Relaxed point defects in GeAs (P63/mmc)

Each is one defect in a periodic cell, named by the atoms that it adds and removes. Nearby atoms may have rearranged, and its site needn't be the most stable one. Unless it was free, the lattice is the bulk crystal's, which may come from another functional.

One Ge vacancy (As28Ge27, charge -2), loosely relaxed in r2SCAN+rVV10:
55
Lattice="7.5208 6.5132 0 -1.8802 9.7698 0 0 0 15.8957" pbc="T T T"
As -0.009 4.325 1.57
As 3.822 4.462 1.625
As 1.963 7.71 1.584
As 3.731 10.894 1.619
As 5.638 14.263 1.614
As -0.264 11.123 2.04
As 6.031 7.965 2.24
Ge 1.809 5.498 2.604
Ge 5.664 12.033 2.6
Ge 0.044 8.802 2.712
Ge 1.859 12.032 2.734
Ge 5.661 5.578 2.824
Ge 3.788 8.762 2.816
Ge -0.081 1.948 4.391
Ge 1.837 5.391 5.08
Ge 5.598 11.9 5.067
Ge 0.002 8.636 5.192
Ge 1.85 11.897 5.204
Ge 5.619 5.377 5.283
Ge 3.737 8.619 5.277
As -0.032 4.016 5.851
As -0.159 10.879 6.121
As 5.789 7.627 6.208
As 3.702 4.299 6.328
As 3.771 10.83 6.334
As 5.677 14.007 6.328
As 1.85 7.498 6.36
As 0 2.174 9.557
As 1.853 5.404 9.6
As 5.635 5.406 9.562
As -0.007 8.667 9.57
As 3.748 8.662 9.572
As 1.871 11.93 9.565
As 5.657 11.917 9.591
Ge 3.772 4.323 10.719
Ge 1.885 7.575 10.73
Ge 5.663 7.577 10.694
Ge 0.007 10.836 10.71
Ge 3.771 10.834 10.71
Ge 5.652 14.091 10.723
Ge 0.011 4.308 10.772
Ge 0.004 4.314 13.238
Ge 3.773 4.327 13.184
Ge 1.899 7.583 13.196
Ge 5.662 7.581 13.155
Ge 0.003 10.845 13.173
Ge 3.767 10.839 13.174
Ge 5.654 14.092 13.191
As 5.637 5.43 14.321
As -0.004 8.686 14.322
As 3.777 8.669 14.317
As 1.866 11.922 14.322
As -0.012 2.135 14.355
As 1.879 5.418 14.355
As 5.621 11.929 14.355

One Ge vacancy (As28Ge27, charge -1, atomic moments summing to 0.5 μB), loosely relaxed in r2SCAN+rVV10:
55
Lattice="7.5208 6.5132 0 -1.8802 9.7698 0 0 0 15.8957" pbc="T T T"
As -0.006 4.354 1.548
As 3.834 4.465 1.615
As 1.932 7.706 1.581
As 3.713 10.88 1.608
As 5.654 14.253 1.592
As -0.246 11.143 2.01
As 6.005 8 2.233
Ge 1.847 5.491 2.649
Ge 5.626 12.017 2.633
Ge 0.032 8.814 2.716
Ge 1.866 12.034 2.742
Ge 5.685 5.58 2.797
Ge 3.762 8.751 2.824
Ge -0.072 1.956 4.433
Ge 1.845 5.398 5.113
Ge 5.609 11.905 5.093
Ge 0.013 8.647 5.194
Ge 1.865 11.91 5.205
Ge 5.619 5.386 5.26
Ge 3.715 8.628 5.28
As -0.024 4.036 5.877
As -0.133 10.879 6.126
As 5.767 7.625 6.188
As 3.718 4.311 6.324
As 3.774 10.837 6.337
As 5.675 14.028 6.31
As 1.841 7.503 6.375
As -0.001 2.159 9.561
As 1.864 5.4 9.597
As 5.634 5.403 9.567
As -0.008 8.668 9.587
As 3.751 8.663 9.577
As 1.868 11.919 9.583
As 5.645 11.913 9.59
Ge 0.009 4.304 10.743
Ge 3.774 4.317 10.72
Ge 1.89 7.57 10.724
Ge 5.658 7.571 10.698
Ge 0.003 10.833 10.724
Ge 3.77 10.828 10.718
Ge 5.648 14.084 10.721
Ge 0.004 4.304 13.202
Ge 3.771 4.318 13.184
Ge 1.891 7.575 13.187
Ge 5.66 7.572 13.158
Ge 0.006 10.835 13.187
Ge 3.77 10.835 13.183
Ge 5.654 14.09 13.187
As -0.014 2.137 14.343
As 1.871 5.408 14.323
As 5.634 5.421 14.317
As -0.004 8.674 14.327
As 3.771 8.66 14.311
As 1.87 11.923 14.327
As 5.633 11.925 14.329

One As vacancy (As27Ge28, charge +1), loosely relaxed in r2SCAN+rVV10:
55
Lattice="7.5208 6.5132 0 -1.8802 9.7698 0 0 0 15.8957" pbc="T T T"
As 3.772 4.348 1.633
As 0.006 4.362 1.621
As 1.884 7.612 1.628
As 5.636 7.602 1.624
As 0.015 10.858 1.635
As 3.762 10.87 1.624
As 5.65 14.122 1.633
Ge -0.014 2.188 2.73
Ge 1.873 5.445 2.749
Ge 5.63 5.44 2.761
Ge -0.011 8.696 2.762
Ge 3.747 8.706 2.751
Ge 1.871 11.956 2.763
Ge 5.627 11.957 2.753
Ge -0.008 2.187 5.19
Ge 1.864 5.443 5.222
Ge 5.637 5.45 5.227
Ge -0.009 8.703 5.232
Ge 3.753 8.699 5.232
Ge 5.628 11.946 5.227
Ge 1.866 11.955 5.236
As 0.005 4.335 6.345
As 3.766 4.36 6.347
As 5.664 7.619 6.346
As 5.649 14.113 6.347
As 1.887 7.609 6.353
As -0.01 10.874 6.352
As 3.763 10.864 6.359
As 1.781 5.315 9.543
As 5.748 5.515 9.533
As -0.013 8.757 9.519
As 5.688 11.791 9.526
As 1.809 12 9.5
As 3.833 8.582 9.558
Ge 3.804 4.416 10.642
Ge 3.693 10.825 10.626
Ge -0.268 11.086 10.644
Ge 5.712 14.056 10.647
Ge -0.008 4.027 10.733
Ge 1.838 7.553 10.683
Ge 5.844 7.718 10.751
Ge 3.787 4.348 13.106
Ge 1.89 7.569 13.135
Ge 3.744 10.833 13.091
Ge -0.022 10.875 13.117
Ge 5.684 14.068 13.112
Ge 0.015 4.256 13.204
Ge 5.716 7.616 13.226
As 5.665 5.398 14.244
As 0.002 8.691 14.245
As 1.87 11.946 14.238
As 5.618 11.907 14.24
As 1.884 5.409 14.265
As 3.749 8.681 14.255
As 0.029 2.153 14.431

One As vacancy (As27Ge28, charge -1), loosely relaxed in r2SCAN+rVV10:
55
Lattice="7.5208 6.5132 0 -1.8802 9.7698 0 0 0 15.8957" pbc="T T T"
As 3.769 4.344 1.627
As 0.007 4.358 1.617
As 1.886 7.601 1.622
As 5.637 7.595 1.61
As 0.023 10.852 1.616
As 3.768 10.861 1.626
As 5.648 14.115 1.626
Ge -0.009 2.178 2.726
Ge 1.873 5.438 2.764
Ge 5.63 5.438 2.764
Ge -0.009 8.693 2.765
Ge 3.749 8.693 2.761
Ge 1.872 11.95 2.771
Ge 5.63 11.95 2.768
Ge -0.008 2.181 5.184
Ge 1.867 5.429 5.224
Ge 5.637 5.442 5.225
Ge -0.01 8.695 5.227
Ge 3.752 8.688 5.22
Ge 5.632 11.946 5.229
Ge 1.867 11.952 5.235
As 0.006 4.325 6.361
As 3.771 4.353 6.367
As 1.888 7.597 6.36
As 5.664 7.615 6.352
As -0.01 10.867 6.361
As 3.767 10.851 6.361
As 5.649 14.115 6.366
As 1.878 12.005 9.537
As 1.721 5.216 9.611
As 5.76 5.665 9.597
As 3.737 8.597 9.584
As 0.04 8.731 9.577
As 5.637 11.874 9.581
Ge -0.263 11.111 10.538
Ge 3.826 4.426 10.637
Ge 3.689 10.835 10.628
Ge -0.194 3.882 10.706
Ge 1.82 7.482 10.698
Ge 5.883 7.994 10.699
Ge 5.691 14.134 10.662
Ge 0.037 10.849 13.035
Ge 3.801 4.328 13.104
Ge 1.906 7.549 13.146
Ge 3.756 10.831 13.103
Ge 5.689 14.092 13.128
Ge 0 4.228 13.165
Ge 5.721 7.636 13.16
As 1.88 5.374 14.244
As 5.659 5.431 14.232
As 1.881 11.931 14.248
As 5.631 11.91 14.243
As 0.028 8.692 14.252
As 3.769 8.675 14.265
As 0.068 2.112 14.376

One As vacancy (As27Ge28, charge -3), relaxed in r2SCAN+rVV10:
55
Lattice="7.5208 6.5132 0 -1.8802 9.7698 0 0 0 15.8957" pbc="T T T"
As 3.776 4.342 1.59
As 0.016 4.359 1.579
As 1.898 7.592 1.588
As 5.641 7.601 1.586
As 3.766 10.848 1.58
As 0.028 10.852 1.579
As 5.65 14.108 1.573
Ge -0.001 2.18 2.703
Ge 1.878 5.431 2.745
Ge 5.64 5.433 2.735
Ge -0.004 8.683 2.724
Ge 3.752 8.691 2.748
Ge 1.88 11.949 2.742
Ge 5.63 11.942 2.729
Ge -0.004 2.19 5.174
Ge 1.873 5.435 5.22
Ge 5.639 5.442 5.209
Ge -0.003 8.705 5.195
Ge 3.76 8.698 5.221
Ge 1.874 11.956 5.217
Ge 5.64 11.953 5.206
As -0.002 10.869 6.348
As 0.009 4.332 6.363
As 3.773 4.352 6.371
As 1.885 7.611 6.359
As 5.675 7.612 6.354
As 3.777 10.869 6.363
As 5.661 14.124 6.352
As 5.65 5.518 9.627
As 3.795 8.611 9.635
As 0.013 8.721 9.624
As 1.814 11.915 9.621
As 5.683 11.894 9.646
As 1.803 5.359 9.663
Ge -0.014 3.879 10.628
Ge 5.998 7.835 10.634
Ge 3.743 10.83 10.645
Ge -0.357 11.065 10.576
Ge 3.791 4.341 10.677
Ge 1.865 7.562 10.712
Ge 5.655 14.102 10.663
Ge 0.003 4.302 13.107
Ge 5.667 7.617 13.135
Ge 3.757 10.839 13.13
Ge -0.016 10.865 13.075
Ge 5.65 14.11 13.142
Ge 3.773 4.337 13.153
Ge 1.893 7.584 13.174
As 0.004 2.173 14.349
As 1.871 5.407 14.293
As 5.637 5.425 14.298
As -0.01 8.698 14.277
As 3.742 8.697 14.31
As 1.859 11.93 14.272
As 5.621 11.932 14.272

One As vacancy (As27Ge28, charge -2, atomic moments summing to 0.6 μB), loosely relaxed in r2SCAN+rVV10:
55
Lattice="7.5208 6.5132 0 -1.8802 9.7698 0 0 0 15.8957" pbc="T T T"
As 3.77 4.345 1.607
As 0.013 4.359 1.598
As 1.892 7.599 1.608
As 5.637 7.594 1.597
As 0.022 10.855 1.596
As 3.773 10.862 1.608
As 5.649 14.114 1.605
Ge -0.009 2.179 2.714
Ge -0.007 8.693 2.746
Ge 1.876 5.436 2.756
Ge 5.632 5.434 2.752
Ge 3.752 8.696 2.754
Ge 1.875 11.951 2.756
Ge 5.635 11.95 2.754
Ge -0.002 2.186 5.175
Ge 1.871 5.43 5.219
Ge 5.64 5.445 5.216
Ge -0.008 8.698 5.209
Ge 3.755 8.692 5.216
Ge 5.634 11.95 5.218
Ge 1.87 11.951 5.222
As 5.67 7.619 6.349
As 0.006 4.329 6.358
As 3.776 4.35 6.363
As 1.886 7.602 6.357
As -0.005 10.867 6.352
As 3.771 10.857 6.361
As 5.653 14.118 6.36
As 1.785 5.31 9.641
As 5.694 5.555 9.614
As 3.757 8.609 9.613
As 0.019 8.729 9.616
As 5.663 11.887 9.622
As 1.84 11.95 9.591
Ge 5.95 7.899 10.629
Ge 3.722 10.828 10.64
Ge -0.315 11.092 10.566
Ge -0.076 3.882 10.655
Ge 3.809 4.372 10.664
Ge 1.845 7.534 10.708
Ge 5.67 14.11 10.671
Ge 0.002 4.274 13.128
Ge 3.783 4.336 13.137
Ge 5.691 7.622 13.119
Ge 3.758 10.836 13.121
Ge 0.005 10.854 13.063
Ge 5.662 14.098 13.144
Ge 1.9 7.571 13.163
As 1.87 5.397 14.274
As 5.645 5.44 14.265
As 0.005 8.692 14.267
As 3.766 8.682 14.281
As 1.867 11.929 14.262
As 5.628 11.918 14.266
As 0.023 2.145 14.352

One interstitial Ge atom (As28Ge29, charge +2), relaxed in r2SCAN+rVV10:
57
Lattice="7.5208 6.5132 0 -1.8802 9.7698 0 0 0 15.8957" pbc="T T T"
As 0.018 4.298 1.602
As 3.779 4.377 1.599
As 1.832 7.584 1.588
As 3.76 10.842 1.56
As 5.671 7.565 1.734
As -0.035 10.82 1.755
As 5.639 14.135 1.762
Ge 1.859 5.421 2.749
Ge 3.677 8.692 2.717
Ge 5.631 11.873 2.736
Ge 1.918 11.981 2.721
Ge -0.023 2.208 2.865
Ge 5.592 5.409 2.869
Ge 0.021 8.655 2.87
Ge 1.86 5.438 5.213
Ge 3.73 8.694 5.192
Ge 1.854 11.951 5.193
Ge 5.612 11.951 5.206
Ge -0.019 2.185 5.306
Ge 5.598 5.438 5.313
Ge -0.007 8.685 5.311
As 3.745 10.856 6.311
As 3.722 4.317 6.369
As -0.012 4.377 6.362
As 1.909 7.587 6.372
As 5.604 7.628 6.383
As 0.022 10.871 6.383
As 5.632 14.09 6.378
As 0.007 2.196 9.513
As 5.616 5.417 9.511
As 0.033 8.661 9.512
As 3.731 8.703 9.523
As 5.65 11.907 9.526
As 1.916 11.965 9.523
As 1.894 5.43 9.59
Ge 5.646 7.603 10.583
Ge 0.038 10.851 10.585
Ge 5.656 14.099 10.583
Ge 0.023 4.334 10.686
Ge 3.788 4.33 10.701
Ge 1.909 7.596 10.701
Ge 3.779 10.851 10.682
Ge 5.619 7.637 13.024
Ge 0.044 10.876 13.03
Ge 5.663 14.078 13.023
Ge 3.779 10.864 13.146
Ge 3.715 4.309 13.172
Ge 0.012 4.413 13.156
Ge 1.96 7.59 13.177
As -0.001 2.155 14.137
As 5.674 5.467 14.131
As -0.032 8.717 14.16
As 1.877 5.444 14.341
As 3.804 8.7 14.305
As 1.859 11.912 14.293
As 5.624 11.989 14.286
Ge 5.632 16.273 15.893

One interstitial Ge atom (As28Ge29, charge +4), relaxed in r2SCAN+rVV10:
57
Lattice="7.5208 6.5132 0 -1.8802 9.7698 0 0 0 15.8957" pbc="T T T"
Ge 1.882 11.915 0.314
As -0.045 4.311 1.585
As 1.905 7.552 1.576
As 5.648 7.576 1.587
As 5.669 14.12 1.597
As 3.775 4.164 1.996
As 0.113 10.914 1.991
As 3.63 10.905 1.998
Ge -0.083 2.207 2.81
Ge 1.778 5.417 2.768
Ge 5.701 5.452 2.792
Ge 0.036 8.59 2.782
Ge 3.746 8.576 2.792
Ge 5.668 11.995 2.79
Ge 1.855 11.921 3.376
Ge -0.014 2.166 5.298
Ge 1.868 5.4 5.259
Ge 5.625 5.406 5.283
Ge -0.014 8.682 5.273
Ge 3.743 8.68 5.281
Ge 5.624 11.917 5.286
Ge 1.872 11.924 5.783
As 0.013 4.341 6.398
As 1.876 7.576 6.359
As 5.638 7.576 6.379
As 5.644 14.089 6.374
As 3.754 4.468 6.524
As -0.115 10.762 6.528
As 3.883 10.762 6.537
As -0.011 8.668 9.45
As 5.652 11.956 9.443
As -0.039 2.189 9.468
As 1.846 5.446 9.45
As 5.666 5.452 9.467
As 3.757 8.648 9.46
As 1.868 11.943 9.488
Ge 3.769 4.374 10.514
Ge -0.024 10.84 10.525
Ge 3.794 10.833 10.512
Ge 0.006 4.346 10.597
Ge 1.883 7.6 10.592
Ge 5.652 7.597 10.626
Ge 5.654 14.1 10.593
Ge 3.779 4.507 12.97
Ge -0.125 10.778 12.982
Ge 3.924 10.769 12.962
Ge 0.034 4.346 13.058
Ge 1.892 7.613 13.053
Ge 5.669 7.599 13.103
Ge 5.65 14.093 13.055
As 1.893 11.946 13.678
As 0.007 2.2 14.223
As 1.882 5.446 14.198
As 5.651 5.419 14.211
As -0.013 8.683 14.195
As 3.748 8.695 14.208
As 5.648 11.939 14.2

One interstitial Ge atom (As28Ge29, charge -2), loosely relaxed in r2SCAN+rVV10:
57
Lattice="7.5208 6.5132 0 -1.8802 9.7698 0 0 0 15.8957" pbc="T T T"
Ge 5.728 9.348 0.379
As 4.74 7.182 1.049
As 1.697 7.747 1.715
As 3.815 10.93 1.652
As -0.065 11.001 1.745
As 5.602 14.218 1.715
As 3.645 4.319 1.754
As 0.077 4.477 1.817
Ge -0.225 2.223 2.73
Ge 5.526 5.541 2.681
Ge 3.662 8.719 2.719
Ge 5.642 12.042 2.815
Ge 1.89 5.609 2.903
Ge -0.139 8.859 2.868
Ge 1.832 11.958 2.899
Ge 0.008 2.349 5.207
Ge 5.614 5.616 5.18
Ge 3.75 8.797 5.217
Ge 1.88 5.592 5.337
Ge -0.06 8.843 5.318
Ge 1.818 12.072 5.339
Ge 5.603 12.084 5.269
As -0.013 4.491 6.414
As 3.806 4.51 6.417
As 5.666 7.749 6.367
As 1.878 7.772 6.427
As 3.748 10.955 6.386
As 5.573 14.253 6.393
As -0.052 10.993 6.485
As 0.095 8.539 9.42
As 0.123 2.05 9.548
As 1.953 5.284 9.542
As 5.726 5.329 9.548
As 2.013 11.869 9.46
As 3.851 8.569 9.57
As 5.755 11.811 9.561
Ge 0.185 10.693 10.623
Ge 5.769 14.01 10.64
Ge 0.116 4.194 10.73
Ge 3.864 4.223 10.678
Ge 1.949 7.467 10.655
Ge 5.775 7.49 10.677
Ge 3.855 10.76 10.652
Ge 3.841 4.239 13.143
Ge 5.741 7.49 13.127
Ge 1.927 7.552 13.135
Ge 0.067 10.821 13.108
Ge 3.874 10.82 13.106
Ge 5.765 14.047 13.104
Ge 0.102 4.281 13.209
As 5.725 5.329 14.238
As 3.882 8.648 14.199
As 1.984 5.377 14.302
As 0.057 8.641 14.274
As 1.976 11.835 14.262
As 5.712 11.909 14.276
As -0.03 2.114 14.379

One interstitial Ge atom (As28Ge29, charge +1, atomic moments summing to 0.6 μB), relaxed in r2SCAN+rVV10:
57
Lattice="7.5208 6.5132 0 -1.8802 9.7698 0 0 0 15.8957" pbc="T T T"
Ge 5.639 16.28 -0.001
As 0.003 4.329 1.64
As 3.759 4.369 1.636
As 1.829 7.61 1.628
As 3.757 10.867 1.598
As 5.65 7.589 1.704
As -0.041 10.843 1.746
As 5.622 14.144 1.759
Ge -0.039 2.211 2.846
Ge 1.856 5.441 2.773
Ge 3.678 8.712 2.759
Ge 5.616 11.901 2.769
Ge 1.916 11.97 2.777
Ge 5.574 5.435 2.854
Ge -0.004 8.678 2.863
Ge 1.849 5.453 5.234
Ge 3.704 8.724 5.231
Ge 1.869 11.978 5.244
Ge 5.604 11.964 5.24
Ge -0.028 2.199 5.292
Ge 5.592 5.459 5.301
Ge -0.022 8.706 5.306
As -0.016 4.379 6.378
As 3.721 4.359 6.398
As 1.877 7.602 6.397
As 5.601 7.644 6.383
As 0.006 10.889 6.391
As 3.748 10.874 6.383
As 5.619 14.119 6.389
As 0.021 2.165 9.504
As 1.891 5.412 9.512
As 5.631 5.4 9.504
As 0.037 8.643 9.509
As 3.76 8.684 9.497
As 1.916 11.925 9.493
As 5.654 11.907 9.517
Ge 3.77 4.305 10.649
Ge 5.66 7.582 10.588
Ge 0.047 10.827 10.594
Ge 5.666 14.088 10.601
Ge 0.035 4.32 10.653
Ge 1.933 7.564 10.662
Ge 3.788 10.833 10.66
Ge 5.644 7.608 13.032
Ge 0.063 10.851 13.041
Ge 5.676 14.074 13.045
Ge 3.722 4.318 13.116
Ge 0.024 4.386 13.123
Ge 1.961 7.574 13.134
Ge 3.782 10.845 13.12
As 0.017 2.145 14.136
As 5.681 5.443 14.149
As -0.013 8.695 14.189
As 1.882 5.42 14.297
As 3.81 8.675 14.265
As 1.879 11.919 14.256
As 5.636 11.957 14.252

One interstitial Ge atom (As28Ge29, charge +3, atomic moments summing to 0.6 μB), relaxed in r2SCAN+rVV10:
57
Lattice="7.5208 6.5132 0 -1.8802 9.7698 0 0 0 15.8957" pbc="T T T"
Ge 1.914 11.9 0.277
As -0.034 4.314 1.617
As 1.916 7.559 1.596
As 5.653 7.583 1.615
As 5.669 14.095 1.611
As 0.078 10.893 1.927
As 3.772 4.196 1.951
As 3.7 10.883 1.973
Ge -0.07 2.201 2.838
Ge 1.79 5.424 2.789
Ge 5.704 5.446 2.797
Ge 0.029 8.586 2.786
Ge 3.756 8.578 2.826
Ge 5.693 11.989 2.842
Ge 1.858 11.906 3.281
Ge -0.024 2.178 5.311
Ge 1.864 5.409 5.274
Ge 5.633 5.414 5.275
Ge -0.017 8.677 5.266
Ge 3.739 8.673 5.296
Ge 5.636 11.931 5.318
Ge 1.864 11.93 5.685
As 0.015 4.344 6.431
As 1.867 7.581 6.387
As 5.635 7.575 6.396
As 5.644 14.108 6.399
As 3.763 4.447 6.495
As -0.097 10.775 6.5
As 3.853 10.781 6.514
As 5.661 11.955 9.445
As -0.047 2.189 9.47
As 1.837 5.449 9.455
As 5.674 5.457 9.462
As 3.756 8.636 9.464
As -0.011 8.657 9.454
As 1.87 11.939 9.483
Ge 3.771 4.38 10.501
Ge -0.03 10.836 10.519
Ge 3.802 10.827 10.507
Ge 0.006 4.343 10.611
Ge 1.881 7.597 10.607
Ge 5.65 7.595 10.638
Ge 5.652 14.098 10.605
Ge 3.77 4.515 12.944
Ge 3.912 10.77 12.95
Ge -0.133 10.781 12.967
Ge 0.021 4.347 13.072
Ge 1.886 7.609 13.066
Ge 5.66 7.602 13.115
Ge 5.643 14.096 13.065
As 1.883 11.956 13.644
As 0.005 2.195 14.232
As 1.881 5.438 14.205
As 5.635 5.415 14.215
As -0.019 8.691 14.202
As 3.74 8.703 14.218
As 5.631 11.938 14.208

One interstitial Ge atom (As28Ge29, charge -1, atomic moments summing to 0.5 μB), loosely relaxed in r2SCAN+rVV10:
57
Lattice="7.5208 6.5132 0 -1.8802 9.7698 0 0 0 15.8957" pbc="T T T"
Ge 5.792 9.281 0.437
As 4.733 7.168 1.086
As 3.645 4.32 1.73
As 1.697 7.739 1.686
As 3.822 10.926 1.656
As -0.021 10.958 1.689
As 5.59 14.197 1.678
As 0.116 4.506 1.792
Ge -0.131 2.237 2.674
Ge 5.532 5.508 2.683
Ge 3.634 8.718 2.713
Ge -0.153 8.826 2.835
Ge 5.663 12.03 2.804
Ge 1.91 5.625 2.896
Ge 1.838 11.959 2.861
Ge -0.004 2.32 5.162
Ge 5.613 5.585 5.173
Ge 3.748 8.775 5.195
Ge 1.884 5.574 5.325
Ge -0.061 8.826 5.281
Ge 1.826 12.047 5.301
Ge 5.615 12.07 5.254
As 5.663 7.729 6.334
As -0.008 4.451 6.38
As 3.803 4.473 6.394
As 1.875 7.76 6.397
As 3.755 10.933 6.353
As -0.057 10.98 6.431
As 5.584 14.237 6.377
As 0.081 8.587 9.512
As 1.974 11.878 9.517
As 0.102 2.086 9.557
As 1.945 5.327 9.57
As 5.717 5.351 9.563
As 3.838 8.598 9.577
As 5.736 11.847 9.568
Ge 0.097 4.231 10.729
Ge 3.854 4.25 10.697
Ge 1.957 7.501 10.69
Ge 5.756 7.517 10.687
Ge 0.133 10.748 10.673
Ge 3.849 10.782 10.674
Ge 5.745 14.026 10.677
Ge 5.725 7.5 13.136
Ge 0.108 10.797 13.147
Ge 3.865 10.826 13.126
Ge 5.746 14.05 13.135
Ge 0.092 4.301 13.201
Ge 3.842 4.261 13.159
Ge 1.932 7.535 13.157
As 3.854 8.651 14.219
As 0.016 2.11 14.323
As 5.718 5.344 14.272
As 1.972 5.374 14.321
As 0.06 8.63 14.299
As 1.977 11.865 14.297
As 5.708 11.908 14.302

One interstitial As atom (As29Ge28, charge +1), relaxed in r2SCAN+rVV10:
57
Lattice="7.5208 6.5132 0 -1.8802 9.7698 0 0 0 15.8957" pbc="T T T"
As 5.641 16.263 0.004
As 0.054 4.473 1.627
As 1.87 7.744 1.627
As 3.788 11.03 1.597
As 3.801 4.491 1.659
As 5.701 7.701 1.669
As 0.04 10.991 1.679
As 5.662 14.318 1.825
Ge 3.724 8.857 2.729
Ge 0.024 2.33 2.791
Ge 1.903 5.578 2.779
Ge 5.665 12.022 2.753
Ge 1.951 12.096 2.829
Ge 5.583 5.585 2.884
Ge 0.065 8.859 2.864
Ge 0.016 2.337 5.249
Ge 1.881 5.6 5.237
Ge 3.747 8.862 5.209
Ge 5.647 12.116 5.234
Ge 5.632 5.609 5.328
Ge 0.025 8.866 5.306
Ge 1.921 12.134 5.286
As 0.018 4.507 6.358
As 3.753 4.523 6.426
As 1.921 7.752 6.391
As 5.649 7.805 6.376
As 0.034 11.043 6.4
As 3.801 11.003 6.384
As 5.669 14.266 6.389
As -0.028 2.017 9.503
As 1.837 5.287 9.505
As 5.605 5.25 9.495
As -0.013 8.486 9.515
As 3.718 8.533 9.507
As 1.883 11.76 9.468
As 5.622 11.78 9.536
Ge 3.717 4.154 10.602
Ge 5.616 7.424 10.594
Ge 0.006 10.677 10.572
Ge 5.623 13.951 10.642
Ge -0.005 4.169 10.655
Ge 1.886 7.427 10.682
Ge 3.757 10.687 10.656
Ge 5.582 7.43 13.038
Ge 0.05 10.707 13.017
Ge 3.687 4.189 13.058
Ge -0.029 4.26 13.133
Ge 3.735 10.708 13.113
Ge 5.612 13.952 13.1
Ge 1.916 7.427 13.162
As -0.023 1.977 14.086
As 5.596 5.291 14.212
As -0.064 8.583 14.22
As 1.839 11.798 14.233
As 1.847 5.254 14.29
As 3.769 8.543 14.266
As 5.585 11.811 14.265

One interstitial As atom (As29Ge28, charge +3), relaxed in r2SCAN+rVV10:
57
Lattice="7.5208 6.5132 0 -1.8802 9.7698 0 0 0 15.8957" pbc="T T T"
As -0.098 4.365 1.602
As 3.703 4.353 1.599
As 5.518 7.541 1.605
As -0.077 10.792 1.615
As 3.746 10.807 1.603
As 1.788 7.598 1.666
As 5.568 14.087 1.728
Ge -0.123 2.162 2.634
Ge 1.821 11.919 2.624
Ge 1.789 5.405 2.725
Ge 5.538 5.416 2.798
Ge -0.09 8.683 2.826
Ge 3.668 8.666 2.777
Ge 5.547 11.913 2.818
Ge -0.175 2.162 5.079
Ge 1.911 11.93 5.062
Ge 1.788 5.407 5.176
Ge 3.67 8.636 5.242
Ge 5.618 5.435 5.269
Ge -0.071 8.537 5.32
Ge 5.494 11.912 5.3
As -0.057 10.909 6.073
As -0.038 4.254 6.308
As 3.678 4.266 6.264
As 1.854 7.51 6.428
As 5.597 7.599 6.396
As 3.638 10.801 6.406
As 5.554 14.064 6.468
As 1.841 2.885 7.955
As 5.621 5.377 9.541
As 3.74 8.685 9.496
As 5.683 11.966 9.523
As 1.881 5.454 9.621
As -0.017 8.734 9.581
As 1.789 11.952 9.746
As 0.079 2.18 9.783
Ge 5.574 7.54 10.65
Ge 3.854 10.829 10.64
Ge 1.887 7.65 10.71
Ge 5.661 14.117 10.712
Ge 0.009 4.411 10.776
Ge 3.764 4.394 10.782
Ge 0.02 10.766 10.923
Ge 5.685 7.59 13.14
Ge 3.772 10.852 13.129
Ge 0.018 4.345 13.229
Ge 3.79 4.33 13.241
Ge 1.902 7.594 13.173
Ge 5.668 14.103 13.176
Ge 0.028 10.828 13.354
As 3.784 8.689 14.24
As -0.032 2.181 14.339
As 1.887 5.443 14.322
As 5.668 5.448 14.299
As 5.613 11.938 14.293
As 0.011 8.623 14.37
As 1.938 11.934 14.357

One interstitial As atom (As29Ge28, charge -1), relaxed in r2SCAN+rVV10:
57
Lattice="7.5208 6.5132 0 -1.8802 9.7698 0 0 0 15.8957" pbc="T T T"
As 7.517 6.517 -0.001
As 1.987 7.428 1.631
As 0.091 10.684 1.628
As 5.733 13.92 1.575
As 3.883 4.141 1.666
As 0.1 4.179 1.703
As 3.954 10.724 1.668
As 5.793 7.408 1.764
Ge 0.068 8.497 2.73
Ge 0.144 2.034 2.833
Ge 5.739 5.194 2.807
Ge 1.998 5.258 2.773
Ge 3.809 8.566 2.771
Ge 2.039 11.73 2.829
Ge 5.764 11.802 2.892
Ge 2.002 5.264 5.229
Ge 0.097 8.512 5.194
Ge 3.857 8.545 5.241
Ge 0.148 2.006 5.283
Ge 5.762 5.24 5.263
Ge 5.757 11.724 5.346
Ge 2.064 11.805 5.288
As 1.99 7.436 6.344
As 0.184 4.16 6.427
As 3.879 4.211 6.416
As 5.766 7.431 6.351
As 0.173 10.66 6.362
As 5.786 13.949 6.402
As 3.881 10.65 6.49
As 1.76 5.638 9.402
As -0.146 2.338 9.49
As 5.468 5.629 9.531
As -0.127 8.857 9.545
As 3.65 8.853 9.548
As 1.758 12.075 9.482
As 5.455 12.127 9.463
Ge -0.118 4.563 10.545
Ge 3.578 4.485 10.604
Ge -0.126 11.047 10.637
Ge 5.491 14.28 10.611
Ge 1.784 7.743 10.651
Ge 5.543 7.779 10.698
Ge 3.639 11.024 10.664
Ge -0.126 4.481 12.999
Ge 3.598 4.554 13.062
Ge 1.825 7.718 13.12
Ge 3.64 11.028 13.12
Ge -0.102 11.088 13.092
Ge 5.492 14.252 13.061
Ge 5.569 7.788 13.162
As -0.156 8.874 14.133
As 1.684 5.56 14.225
As 1.755 12.144 14.228
As 5.538 12.106 14.19
As -0.097 2.363 14.322
As 5.543 5.599 14.262
As 3.649 8.855 14.259
